Relaxed structures from a DFT study of octafluorocyclobutane adsorbed on bare C54-TiSi2(001)

They can include metastable forms and reference structures, such as a clean host or a free molecule. Learned potentials proposed many of the starting structures, and made any amorphous part.

A slab (C4F8Si64Ti32), relaxed in r2SCAN+rVV10 with the first 48 atoms held:
108
Lattice="12.5473 0 0 -1.763 12.492 0 0 0 27" pbc="T T F"
Si 4.962 0.254 5
Ti 2.242 0.781 5
Si 12.07 1.307 5
Si 9.447 1.816 5
Ti 6.727 2.342 5
Si 4.008 2.869 5
Si 1.384 3.377 5
Ti 11.212 3.904 5
Si 8.493 4.43 5
Si 5.869 4.939 5
Ti 3.15 5.465 5
Si 0.43 5.992 5
Si 10.354 6.5 5
Ti 7.635 7.027 5
Si 4.915 7.553 5
Si 2.292 8.062 5
Ti -0.428 8.588 5
Si 9.4 9.115 5
Si 6.776 9.623 5
Ti 4.057 10.15 5
Si 1.337 10.676 5
Si -1.286 11.184 5
Ti 8.542 11.711 5
Si 5.822 12.238 5
Ti 0 0 7.127
Si 9.828 0.527 7.127
Si 7.204 1.035 7.127
Ti 4.485 1.562 7.127
Si 1.765 2.088 7.127
Si 11.689 2.596 7.127
Ti 8.97 3.123 7.127
Si 6.25 3.65 7.127
Si 3.627 4.158 7.127
Ti 0.907 4.684 7.127
Si 10.735 5.211 7.127
Si 8.112 5.719 7.127
Ti 5.392 6.246 7.127
Si 2.673 6.773 7.127
Si 0.049 7.281 7.127
Ti 9.877 7.808 7.127
Si 7.157 8.334 7.127
Si 4.534 8.842 7.127
Ti 1.815 9.369 7.127
Si -0.905 9.896 7.127
Si 9.019 10.404 7.127
Ti 6.299 10.931 7.127
Si 3.58 11.457 7.127
Si 0.956 11.965 7.127
Ti 6.272 0.001 9.246
Ti 2.695 3.124 9.242
Ti 11.664 6.246 9.248
Ti 8.088 9.37 9.247
Si 3.54 0.579 9.291
Si 0.907 1.068 9.262
Ti 10.758 1.562 9.349
Si 8.058 2.053 9.259
Si 5.426 2.551 9.306
Si -0.038 3.703 9.29
Si 9.876 4.193 9.262
Si 4.487 5.168 9.27
Si 1.854 5.667 9.291
Si 8.931 6.827 9.291
Si 6.295 7.317 9.261
Ti 3.603 7.808 9.343
Si 0.906 8.299 9.262
Si 10.822 8.79 9.291
Si 5.353 9.949 9.29
Si 2.722 10.438 9.264
Ti 0.025 10.931 9.349
Si 9.876 11.421 9.262
Si 7.243 11.914 9.291
Ti 7.182 4.684 9.35
Si 11.287 0.036 11.394
Ti 8.602 0.733 11.391
Ti 0.358 2.386 11.387
Si 10.231 3.086 11.396
Si 7.717 3.16 11.383
Ti 5.007 3.854 11.437
Ti 9.338 5.514 11.388
Si 6.661 6.218 11.389
Si 4.137 6.302 11.385
Ti 1.449 6.98 11.393
Ti 5.759 8.639 11.392
Si 3.073 9.323 11.396
Si 0.559 9.409 11.394
Ti 10.419 10.101 11.391
Ti 2.183 11.76 11.392
Si -0.508 12.452 11.397
Si 5.861 1.173 11.467
Si 3.101 1.936 11.453
Si 2.256 4.303 11.456
Si -0.461 5.068 11.471
Si 11.254 7.425 11.47
Si 8.505 8.193 11.471
Si 7.67 10.552 11.469
Si 4.93 11.306 11.465
F 5.232 3.819 13.826
F 3.556 4.927 14.732
F 4.282 1.498 14.838
C 4.396 3.912 14.896
F 2.368 2.53 15.138
C 3.68 2.584 15.337
F 6.386 3.496 16.189
C 5.133 3.958 16.279
C 4.142 2.865 16.814
F 5.113 5.131 16.904
F 4.691 1.84 17.459
F 3.159 3.404 17.547

A slab (C4F8Si64Ti32), relaxed in r2SCAN+rVV10 with the first 48 atoms held:
108
Lattice="12.5473 0 0 -1.763 12.492 0 0 0 27" pbc="T T F"
Si 4.962 0.254 5
Ti 2.242 0.781 5
Si 12.07 1.307 5
Si 9.447 1.816 5
Ti 6.727 2.342 5
Si 4.008 2.869 5
Si 1.384 3.377 5
Ti 11.212 3.904 5
Si 8.493 4.43 5
Si 5.869 4.939 5
Ti 3.15 5.465 5
Si 0.43 5.992 5
Si 10.354 6.5 5
Ti 7.635 7.027 5
Si 4.915 7.553 5
Si 2.292 8.062 5
Ti -0.428 8.588 5
Si 9.4 9.115 5
Si 6.776 9.623 5
Ti 4.057 10.15 5
Si 1.337 10.676 5
Si -1.286 11.184 5
Ti 8.542 11.711 5
Si 5.822 12.238 5
Ti 0 0 7.127
Si 9.828 0.527 7.127
Si 7.204 1.035 7.127
Ti 4.485 1.562 7.127
Si 1.765 2.088 7.127
Si 11.689 2.596 7.127
Ti 8.97 3.123 7.127
Si 6.25 3.65 7.127
Si 3.627 4.158 7.127
Ti 0.907 4.684 7.127
Si 10.735 5.211 7.127
Si 8.112 5.719 7.127
Ti 5.392 6.246 7.127
Si 2.673 6.773 7.127
Si 0.049 7.281 7.127
Ti 9.877 7.808 7.127
Si 7.157 8.334 7.127
Si 4.534 8.842 7.127
Ti 1.815 9.369 7.127
Si -0.905 9.896 7.127
Si 9.019 10.404 7.127
Ti 6.299 10.931 7.127
Si 3.58 11.457 7.127
Si 0.956 11.965 7.127
Ti 6.272 0 9.245
Ti 2.696 3.124 9.246
Ti 11.664 6.246 9.247
Ti 8.089 9.37 9.247
Si 3.539 0.58 9.292
Si 0.908 1.068 9.261
Ti 10.759 1.562 9.348
Si 8.063 2.048 9.256
Si 5.425 2.55 9.305
Si -0.038 3.703 9.29
Si 9.877 4.19 9.263
Si 4.486 5.171 9.271
Si 1.854 5.667 9.292
Si 8.933 6.827 9.291
Si 6.291 7.323 9.257
Ti 3.602 7.807 9.345
Si 0.906 8.298 9.262
Si 10.823 8.79 9.291
Si 5.353 9.95 9.29
Si 2.722 10.438 9.263
Ti 0.026 10.93 9.349
Si 9.877 11.421 9.262
Si 7.244 11.913 9.291
Ti 7.182 4.686 9.351
Si 11.284 0.038 11.394
Ti 8.601 0.732 11.392
Ti 0.36 2.385 11.389
Si 10.233 3.083 11.399
Si 7.72 3.156 11.37
Ti 5.017 3.857 11.429
Ti 9.341 5.514 11.385
Si 6.665 6.232 11.376
Si 4.142 6.304 11.389
Ti 1.45 6.979 11.394
Ti 5.759 8.643 11.392
Si 3.073 9.324 11.394
Si 0.559 9.408 11.394
Ti 10.419 10.101 11.391
Ti 2.179 11.756 11.392
Si -0.511 12.45 11.394
Si 5.854 1.171 11.465
Si 3.105 1.934 11.462
Si 2.257 4.305 11.46
Si -0.46 5.067 11.469
Si 11.255 7.426 11.47
Si 8.506 8.195 11.474
Si 7.674 10.551 11.469
Si 4.925 11.309 11.468
F 5.208 4.042 13.831
F 7.716 4.662 14.605
F 5.357 2.077 14.816
C 5.701 3.357 14.896
F 8.017 2.519 14.981
C 7.228 3.564 15.201
F 4.988 5.276 16.168
C 5.351 3.993 16.286
C 6.858 3.848 16.703
F 4.469 3.325 17.022
F 7.422 4.921 17.25
F 7.058 2.772 17.474

A slab (C4F8Si64Ti32), relaxed in r2SCAN+rVV10 with the first 48 atoms held:
108
Lattice="12.5473 0 0 -1.763 12.492 0 0 0 27" pbc="T T F"
Si 4.962 0.254 5
Ti 2.242 0.781 5
Si 12.07 1.307 5
Si 9.447 1.816 5
Ti 6.727 2.342 5
Si 4.008 2.869 5
Si 1.384 3.377 5
Ti 11.212 3.904 5
Si 8.493 4.43 5
Si 5.869 4.939 5
Ti 3.15 5.465 5
Si 0.43 5.992 5
Si 10.354 6.5 5
Ti 7.635 7.027 5
Si 4.915 7.553 5
Si 2.292 8.062 5
Ti -0.428 8.588 5
Si 9.4 9.115 5
Si 6.776 9.623 5
Ti 4.057 10.15 5
Si 1.337 10.676 5
Si -1.286 11.184 5
Ti 8.542 11.711 5
Si 5.822 12.238 5
Ti 0 0 7.127
Si 9.828 0.527 7.127
Si 7.204 1.035 7.127
Ti 4.485 1.562 7.127
Si 1.765 2.088 7.127
Si 11.689 2.596 7.127
Ti 8.97 3.123 7.127
Si 6.25 3.65 7.127
Si 3.627 4.158 7.127
Ti 0.907 4.684 7.127
Si 10.735 5.211 7.127
Si 8.112 5.719 7.127
Ti 5.392 6.246 7.127
Si 2.673 6.773 7.127
Si 0.049 7.281 7.127
Ti 9.877 7.808 7.127
Si 7.157 8.334 7.127
Si 4.534 8.842 7.127
Ti 1.815 9.369 7.127
Si -0.905 9.896 7.127
Si 9.019 10.404 7.127
Ti 6.299 10.931 7.127
Si 3.58 11.457 7.127
Si 0.956 11.965 7.127
Ti 6.273 0 9.244
Ti 2.696 3.123 9.243
Ti -0.883 6.245 9.248
Ti 8.09 9.369 9.247
Si 3.54 0.58 9.294
Si 0.909 1.066 9.261
Ti 10.76 1.561 9.349
Si 8.059 2.053 9.26
Si 5.427 2.552 9.305
Si -0.037 3.703 9.289
Si 9.876 4.193 9.262
Si 4.487 5.17 9.271
Si 1.854 5.669 9.288
Si 8.932 6.826 9.291
Si 6.296 7.317 9.26
Ti 3.604 7.808 9.344
Si 0.907 8.299 9.262
Si 10.823 8.79 9.291
Si 5.354 9.949 9.291
Si 2.723 10.438 9.263
Ti 0.026 10.93 9.348
Si 9.877 11.421 9.262
Si 7.245 11.913 9.291
Ti 7.182 4.684 9.35
Si 11.289 0.036 11.394
Ti 8.602 0.732 11.39
Ti 0.357 2.384 11.385
Si 10.231 3.085 11.395
Si 7.718 3.16 11.386
Ti 5.007 3.855 11.435
Si 2.246 4.314 11.442
Ti 9.34 5.514 11.388
Si 6.664 6.22 11.387
Si 4.142 6.306 11.388
Ti 1.45 6.98 11.394
Ti 5.76 8.639 11.392
Si 3.073 9.323 11.394
Si 0.558 9.408 11.395
Ti 10.419 10.101 11.391
Ti 2.183 11.757 11.393
Si -0.505 12.451 11.395
Si 5.861 1.174 11.459
Si 3.098 1.942 11.466
Si -0.459 5.066 11.472
Si 11.257 7.424 11.471
Si 8.505 8.195 11.472
Si 7.671 10.552 11.468
Si 4.929 11.309 11.467
F 5.148 4.012 13.832
F 5.479 2.039 14.755
C 4.902 3.224 14.914
F 2.659 4.122 14.902
F 2.809 1.947 15.169
C 3.405 3.116 15.375
F 5.326 5.22 16.194
C 5.262 3.886 16.288
C 3.876 3.406 16.848
F 6.345 3.409 16.894
F 3.17 4.308 17.522
F 3.996 2.279 17.561

A slab (C4F8Si64Ti32), relaxed in r2SCAN+rVV10 with the first 48 atoms held:
108
Lattice="12.5473 0 0 -1.763 12.492 0 0 0 27" pbc="T T F"
Si 4.962 0.254 5
Ti 2.242 0.781 5
Si 12.07 1.307 5
Si 9.447 1.816 5
Ti 6.727 2.342 5
Si 4.008 2.869 5
Si 1.384 3.377 5
Ti 11.212 3.904 5
Si 8.493 4.43 5
Si 5.869 4.939 5
Ti 3.15 5.465 5
Si 0.43 5.992 5
Si 10.354 6.5 5
Ti 7.635 7.027 5
Si 4.915 7.553 5
Si 2.292 8.062 5
Ti -0.428 8.588 5
Si 9.4 9.115 5
Si 6.776 9.623 5
Ti 4.057 10.15 5
Si 1.337 10.676 5
Si -1.286 11.184 5
Ti 8.542 11.711 5
Si 5.822 12.238 5
Ti 0 0 7.127
Si 9.828 0.527 7.127
Si 7.204 1.035 7.127
Ti 4.485 1.562 7.127
Si 1.765 2.088 7.127
Si 11.689 2.596 7.127
Ti 8.97 3.123 7.127
Si 6.25 3.65 7.127
Si 3.627 4.158 7.127
Ti 0.907 4.684 7.127
Si 10.735 5.211 7.127
Si 8.112 5.719 7.127
Ti 5.392 6.246 7.127
Si 2.673 6.773 7.127
Si 0.049 7.281 7.127
Ti 9.877 7.808 7.127
Si 7.157 8.334 7.127
Si 4.534 8.842 7.127
Ti 1.815 9.369 7.127
Si -0.905 9.896 7.127
Si 9.019 10.404 7.127
Ti 6.299 10.931 7.127
Si 3.58 11.457 7.127
Si 0.956 11.965 7.127
Ti 6.274 0.001 9.248
Ti 2.697 3.123 9.246
Ti -0.88 6.246 9.245
Ti 8.087 9.368 9.248
Si 3.536 0.581 9.293
Si 0.907 1.077 9.272
Ti 10.758 1.56 9.341
Si 8.062 2.054 9.264
Si 5.431 2.545 9.29
Si -0.034 3.696 9.308
Si 9.88 4.194 9.258
Ti 7.181 4.685 9.348
Si 4.484 5.178 9.261
Si 1.853 5.668 9.292
Si 8.934 6.825 9.291
Si 6.299 7.317 9.262
Ti 3.604 7.808 9.349
Si 0.907 8.299 9.264
Si 10.822 8.79 9.29
Si 5.353 9.949 9.292
Si 2.723 10.44 9.263
Ti 0.026 10.93 9.344
Si 9.882 11.418 9.259
Si 7.244 11.913 9.293
Si 11.27 0.028 11.381
Ti 8.603 0.734 11.392
Ti 0.373 2.386 11.437
Si 10.231 3.082 11.376
Si 7.718 3.166 11.397
Ti 5.036 3.862 11.39
Ti 9.337 5.512 11.39
Si 6.655 6.211 11.395
Si 4.141 6.288 11.394
Ti 1.445 6.977 11.393
Ti 5.76 8.64 11.391
Si 3.069 9.33 11.394
Si 0.556 9.413 11.396
Ti 10.417 10.098 11.391
Ti 2.177 11.758 11.394
Si -0.521 12.431 11.388
Si 5.852 1.182 11.469
Si 3.141 1.942 11.459
Si 2.291 4.316 11.459
Si -0.476 5.076 11.47
Si 11.247 7.434 11.464
Si 8.505 8.185 11.468
Si 7.678 10.544 11.475
Si 4.922 11.315 11.471
F 0.296 2.478 13.875
F 12.075 0.593 14.715
F 10.648 3.797 14.758
F 9.686 1.831 14.929
C 12.15 1.909 14.894
C 10.76 2.553 15.238
C 0.115 2.288 16.326
F 0.846 3.409 16.311
C 11.177 2.563 16.753
F 0.752 1.325 16.985
F 10.653 1.525 17.418
F 10.955 3.696 17.414

A slab (C4F8Si64Ti32), relaxed in r2SCAN+rVV10 with the first 48 atoms held:
108
Lattice="12.5473 0 0 -1.763 12.492 0 0 0 27" pbc="T T F"
Si 4.962 0.254 5
Ti 2.242 0.781 5
Si 12.07 1.307 5
Si 9.447 1.816 5
Ti 6.727 2.342 5
Si 4.008 2.869 5
Si 1.384 3.377 5
Ti 11.212 3.904 5
Si 8.493 4.43 5
Si 5.869 4.939 5
Ti 3.15 5.465 5
Si 0.43 5.992 5
Si 10.354 6.5 5
Ti 7.635 7.027 5
Si 4.915 7.553 5
Si 2.292 8.062 5
Ti -0.428 8.588 5
Si 9.4 9.115 5
Si 6.776 9.623 5
Ti 4.057 10.15 5
Si 1.337 10.676 5
Si -1.286 11.184 5
Ti 8.542 11.711 5
Si 5.822 12.238 5
Ti 0 0 7.127
Si 9.828 0.527 7.127
Si 7.204 1.035 7.127
Ti 4.485 1.562 7.127
Si 1.765 2.088 7.127
Si 11.689 2.596 7.127
Ti 8.97 3.123 7.127
Si 6.25 3.65 7.127
Si 3.627 4.158 7.127
Ti 0.907 4.684 7.127
Si 10.735 5.211 7.127
Si 8.112 5.719 7.127
Ti 5.392 6.246 7.127
Si 2.673 6.773 7.127
Si 0.049 7.281 7.127
Ti 9.877 7.808 7.127
Si 7.157 8.334 7.127
Si 4.534 8.842 7.127
Ti 1.815 9.369 7.127
Si -0.905 9.896 7.127
Si 9.019 10.404 7.127
Ti 6.299 10.931 7.127
Si 3.58 11.457 7.127
Si 0.956 11.965 7.127
Ti 2.699 3.112 9.248
Si 6.293 7.324 9.24
Si 10.796 8.854 9.249
Ti 8.079 9.385 9.235
Si 9.845 11.447 9.245
Ti 4.5 12.49 9.23
Si 3.544 0.574 9.295
Si 0.919 1.051 9.254
Ti 10.747 1.568 9.34
Si 8.056 2.046 9.276
Si 5.45 2.555 9.32
Si -0.034 3.649 9.26
Si 9.865 4.201 9.282
Si 4.492 5.176 9.273
Si 1.852 5.659 9.282
Ti -0.868 6.248 9.315
Si 8.936 6.807 9.31
Ti 3.589 7.806 9.34
Si 0.898 8.324 9.263
Si 5.358 9.943 9.287
Si 2.723 10.436 9.255
Ti 0.031 10.931 9.326
Si 7.23 11.955 9.325
Ti 7.187 4.678 9.373
Si 11.316 0.092 11.341
Si 6.688 6.236 11.315
Si 11.153 7.702 11.338
Si 5.855 1.195 11.405
Ti 0.415 2.341 11.4
Si 10.225 3.067 11.378
Si -0.282 4.831 11.363
Si 4.117 6.324 11.384
Ti 1.425 6.983 11.361
Si 8.524 8.181 11.426
Ti 5.803 8.639 11.4
Si 3.102 9.318 11.381
Si 0.571 9.456 11.399
Ti 10.356 10.149 11.391
Si 7.645 10.582 11.431
Si 4.977 11.234 11.408
Ti 2.214 11.753 11.397
Si -0.449 12.403 11.367
Si 3.14 1.933 11.472
Si 7.642 3.229 11.493
Ti 4.994 3.883 11.479
Si 2.299 4.311 11.464
Ti 8.541 0.771 11.616
Ti 9.412 5.532 11.585
F 6.611 3.727 12.88
F 8.831 0.674 13.398
F 9.456 5.627 13.379
F 10.955 3.342 14.496
C 8.589 3.52 15.194
F 7.868 4.614 15.346
C 10.054 3.299 15.52
F 7.192 1.517 15.585
C 8.301 2.201 15.562
F 10.308 0.779 15.857
C 9.613 1.9 15.892
F 10.56 4.088 16.494

A slab (C4F8Si64Ti32), relaxed in r2SCAN+rVV10 with the first 48 atoms held:
108
Lattice="12.5473 0 0 -1.763 12.492 0 0 0 27" pbc="T T F"
Si 4.962 0.254 5
Ti 2.242 0.781 5
Si 12.07 1.307 5
Si 9.447 1.816 5
Ti 6.727 2.342 5
Si 4.008 2.869 5
Si 1.384 3.377 5
Ti 11.212 3.904 5
Si 8.493 4.43 5
Si 5.869 4.939 5
Ti 3.15 5.465 5
Si 0.43 5.992 5
Si 10.354 6.5 5
Ti 7.635 7.027 5
Si 4.915 7.553 5
Si 2.292 8.062 5
Ti -0.428 8.588 5
Si 9.4 9.115 5
Si 6.776 9.623 5
Ti 4.057 10.15 5
Si 1.337 10.676 5
Si -1.286 11.184 5
Ti 8.542 11.711 5
Si 5.822 12.238 5
Ti 0 0 7.127
Si 9.828 0.527 7.127
Si 7.204 1.035 7.127
Ti 4.485 1.562 7.127
Si 1.765 2.088 7.127
Si 11.689 2.596 7.127
Ti 8.97 3.123 7.127
Si 6.25 3.65 7.127
Si 3.627 4.158 7.127
Ti 0.907 4.684 7.127
Si 10.735 5.211 7.127
Si 8.112 5.719 7.127
Ti 5.392 6.246 7.127
Si 2.673 6.773 7.127
Si 0.049 7.281 7.127
Ti 9.877 7.808 7.127
Si 7.157 8.334 7.127
Si 4.534 8.842 7.127
Ti 1.815 9.369 7.127
Si -0.905 9.896 7.127
Si 9.019 10.404 7.127
Ti 6.299 10.931 7.127
Si 3.58 11.457 7.127
Si 0.956 11.965 7.127
Si 5.387 2.634 9.239
Si 9.893 4.167 9.247
Ti 7.172 4.692 9.234
Si 8.95 6.752 9.226
Ti 3.589 7.797 9.226
Ti 0.034 10.927 9.247
Si 3.588 0.487 9.273
Si 0.949 0.974 9.288
Ti 10.767 1.576 9.271
Si 8.038 2.119 9.302
Ti 2.686 3.12 9.336
Si -0.003 3.635 9.263
Si 4.449 5.246 9.282
Si 1.813 5.748 9.257
Ti -0.881 6.251 9.324
Si 6.319 7.269 9.323
Si 0.867 8.386 9.298
Si 10.787 8.87 9.27
Si 5.371 9.855 9.286
Si 2.786 10.361 9.328
Si 9.846 11.455 9.276
Si 7.206 11.988 9.285
Ti 8.065 9.385 9.376
Ti 4.533 12.48 9.374
Si 11.246 0.206 11.317
Si 5.805 1.551 11.318
Si 10.238 2.986 11.334
Si 8.595 7.848 11.294
Si 3.216 1.635 11.378
Ti 0.509 2.295 11.369
Si 7.641 3.469 11.422
Ti 4.892 3.944 11.404
Si 2.175 4.62 11.377
Si -0.365 4.759 11.391
Ti 9.455 5.461 11.387
Si 6.724 5.886 11.428
Si 4.053 6.52 11.395
Ti 1.296 7.066 11.397
Si 11.168 7.716 11.368
Si 3.181 8.996 11.395
Ti 8.541 0.814 11.497
Si 0.452 9.745 11.47
Ti 10.272 10.152 11.48
Si 7.627 10.85 11.533
Si 5.058 11.058 11.504
Ti 2.326 11.687 11.481
Si -0.409 12.131 11.461
Ti 5.849 8.559 11.626
F 3.943 11.504 12.832
F 8.619 10.307 12.896
F 6.151 8.554 13.391
C 8.573 0.935 13.642
F 10.555 2.102 14.48
C 9.391 1.463 14.576
C 7.648 0.493 14.773
F 6.399 1.037 14.753
F 5.733 11.649 14.922
C 8.617 1.145 15.808
F 8.112 2.191 16.506
F 9.177 0.305 16.706

A slab (C4F8Si64Ti32), relaxed in rev-vdW-DF2 with the first 48 atoms held:
108
Lattice="12.6175 0 0 -1.7729 12.5619 0 0 0 27.1512" pbc="T T F"
Si 4.99 0.255 5.028
Ti 2.255 0.785 5.028
Si 12.138 1.314 5.028
Si 9.5 1.826 5.028
Ti 6.765 2.355 5.028
Si 4.03 2.885 5.028
Si 1.392 3.396 5.028
Ti 11.275 3.926 5.028
Si 8.541 4.455 5.028
Si 5.902 4.967 5.028
Ti 3.168 5.496 5.028
Si 0.432 6.026 5.028
Si 10.412 6.536 5.028
Ti 7.678 7.066 5.028
Si 4.942 7.595 5.028
Si 2.305 8.107 5.028
Ti -0.43 8.636 5.028
Si 9.453 9.166 5.028
Si 6.814 9.677 5.028
Ti 4.08 10.207 5.028
Si 1.344 10.736 5.028
Si -1.293 11.247 5.028
Ti 8.59 11.777 5.028
Si 5.855 12.306 5.028
Ti 0 0 7.167
Si 9.883 0.53 7.167
Si 7.244 1.041 7.167
Ti 4.51 1.571 7.167
Si 1.775 2.1 7.167
Si 11.755 2.611 7.167
Ti 9.02 3.141 7.167
Si 6.285 3.67 7.167
Si 3.647 4.181 7.167
Ti 0.912 4.71 7.167
Si 10.795 5.24 7.167
Si 8.157 5.751 7.167
Ti 5.422 6.281 7.167
Si 2.688 6.811 7.167
Si 0.049 7.322 7.167
Ti 9.932 7.852 7.167
Si 7.197 8.381 7.167
Si 4.559 8.892 7.167
Ti 1.825 9.421 7.167
Si -0.91 9.951 7.167
Si 9.069 10.462 7.167
Ti 6.334 10.992 7.167
Si 3.6 11.521 7.167
Si 0.961 12.032 7.167
Ti 6.308 0 9.298
Si 3.568 0.578 9.34
Si 0.908 1.067 9.314
Si 8.107 2.071 9.312
Ti 2.71 3.142 9.295
Si -0.032 3.721 9.339
Si 9.928 4.21 9.314
Si 4.515 5.204 9.323
Si 1.857 5.703 9.34
Ti 11.73 6.281 9.3
Si 8.989 6.861 9.34
Si 6.327 7.351 9.314
Si 0.915 8.352 9.315
Si 10.876 8.843 9.34
Ti 8.134 9.422 9.3
Si 5.391 10.001 9.34
Si 2.734 10.49 9.316
Si 9.936 11.491 9.314
Si 7.277 11.983 9.34
Ti 10.819 1.57 9.394
Si 5.45 2.567 9.355
Ti 7.222 4.71 9.394
Ti 3.623 7.852 9.388
Ti 0.025 10.992 9.393
Ti 8.642 0.744 11.445
Ti 0.37 2.394 11.441
Si 7.751 3.195 11.45
Ti 9.398 5.537 11.442
Ti 1.447 7.026 11.447
Ti 5.8 8.68 11.446
Ti 10.469 10.165 11.444
Ti 2.204 11.818 11.445
Si 11.344 0.056 11.46
Si 5.879 1.187 11.529
Si 3.137 1.936 11.514
Si 10.295 3.084 11.461
Ti 5.027 3.882 11.485
Si 2.255 4.339 11.517
Si -0.449 5.086 11.533
Si 6.704 6.232 11.456
Si 4.151 6.356 11.452
Si 11.298 7.477 11.532
Si 8.571 8.227 11.531
Si 3.098 9.356 11.461
Si 0.555 9.481 11.46
Si 7.697 10.62 11.53
Si 4.974 11.359 11.527
Si -0.502 12.503 11.462
F 5.261 3.837 13.945
F 3.535 4.901 14.846
F 4.355 1.471 14.927
C 4.412 3.904 15.018
F 2.409 2.464 15.267
C 3.733 2.545 15.454
F 6.433 3.577 16.325
C 5.146 3.971 16.413
C 4.204 2.818 16.939
F 5.062 5.144 17.055
F 4.814 1.797 17.557
F 3.203 3.298 17.706

A slab (C4F8Si64Ti32), relaxed in vdW-DF2 with the first 48 atoms held:
108
Lattice="12.8861 0 0 -1.8106 12.8293 0 0 0 27.729" pbc="T T F"
Si 5.096 0.261 5.135
Ti 2.303 0.802 5.135
Si 12.396 1.342 5.135
Si 9.702 1.865 5.135
Ti 6.909 2.405 5.135
Si 4.116 2.946 5.135
Si 1.421 3.468 5.135
Ti 11.515 4.009 5.135
Si 8.722 4.55 5.135
Si 6.028 5.072 5.135
Ti 3.235 5.613 5.135
Si 0.442 6.154 5.135
Si 10.634 6.676 5.135
Ti 7.841 7.217 5.135
Si 5.048 7.757 5.135
Si 2.354 8.28 5.135
Ti -0.44 8.82 5.135
Si 9.654 9.361 5.135
Si 6.959 9.883 5.135
Ti 4.166 10.424 5.135
Si 1.373 10.964 5.135
Si -1.321 11.486 5.135
Ti 8.773 12.027 5.135
Si 5.979 12.568 5.135
Ti 0 0 7.319
Si 10.093 0.541 7.319
Si 7.399 1.063 7.319
Ti 4.606 1.604 7.319
Si 1.813 2.144 7.319
Si 12.005 2.666 7.319
Ti 9.212 3.207 7.319
Si 6.419 3.749 7.319
Si 3.725 4.27 7.319
Ti 0.931 4.811 7.319
Si 11.025 5.352 7.319
Si 8.331 5.873 7.319
Ti 5.538 6.415 7.319
Si 2.745 6.956 7.319
Si 0.05 7.478 7.319
Ti 10.144 8.019 7.319
Si 7.35 8.559 7.319
Si 4.656 9.081 7.319
Ti 1.864 9.622 7.319
Si -0.929 10.163 7.319
Si 9.262 10.685 7.319
Ti 6.469 11.226 7.319
Si 3.677 11.766 7.319
Si 0.982 12.288 7.319
Si 8.367 2.088 9.426
Si 1.007 8.507 9.434
Si 3.797 0.504 9.48
Si 0.822 1.112 9.456
Si 5.425 2.7 9.514
Si -0.087 3.814 9.518
Si 10.174 4.224 9.531
Ti 7.397 4.795 9.524
Si 1.931 5.776 9.471
Si 9.336 6.919 9.476
Si 6.356 7.529 9.459
Si 10.985 9.11 9.502
Si 5.452 10.229 9.519
Si 2.827 10.643 9.528
Ti 0.049 11.211 9.523
Si 10.174 11.813 9.545
Si 7.468 12.191 9.473
Ti 6.459 0.034 9.583
Ti 11.026 1.611 9.586
Ti 2.768 3.168 9.577
Si 4.634 5.395 9.552
Ti -0.888 6.441 9.581
Ti 3.672 8.032 9.578
Ti 8.314 9.581 9.579
Si 2.146 0.478 11.372
Si 7.126 2.74 11.405
Si 7.699 6.907 11.366
Si -0.182 9.196 11.461
Ti 8.833 0.724 11.567
Ti 0.415 2.456 11.619
Ti 9.917 5.684 11.634
Ti 1.487 7.138 11.564
Ti 5.96 8.879 11.624
Ti 10.449 10.399 11.633
Ti 2.564 12.096 11.638
Si 11.825 0.176 11.718
Ti 4.916 4.013 11.675
Si 2.193 4.657 11.696
Si 4.465 6.63 11.696
Si 2.483 9.521 11.748
Si 7.738 11.082 11.695
Si 9.824 3.109 11.751
Si -0.277 4.953 11.776
Si 5.263 11.37 11.774
Si 2.909 2.536 12.504
Si -0.977 7.089 12.542
Si 8.45 8.965 12.523
Si 6.372 0.664 12.561
F 5.666 4.166 14.119
F 7.564 5.963 14.797
C 5.37 4.944 15.231
F 4.084 5.366 15.166
F 5.937 7.37 15.403
C 6.413 6.105 15.524
F 6.537 3.163 16.456
C 5.745 4.263 16.614
C 6.574 5.561 17.01
F 4.692 3.967 17.417
F 7.848 5.344 17.422
F 5.917 6.339 17.92
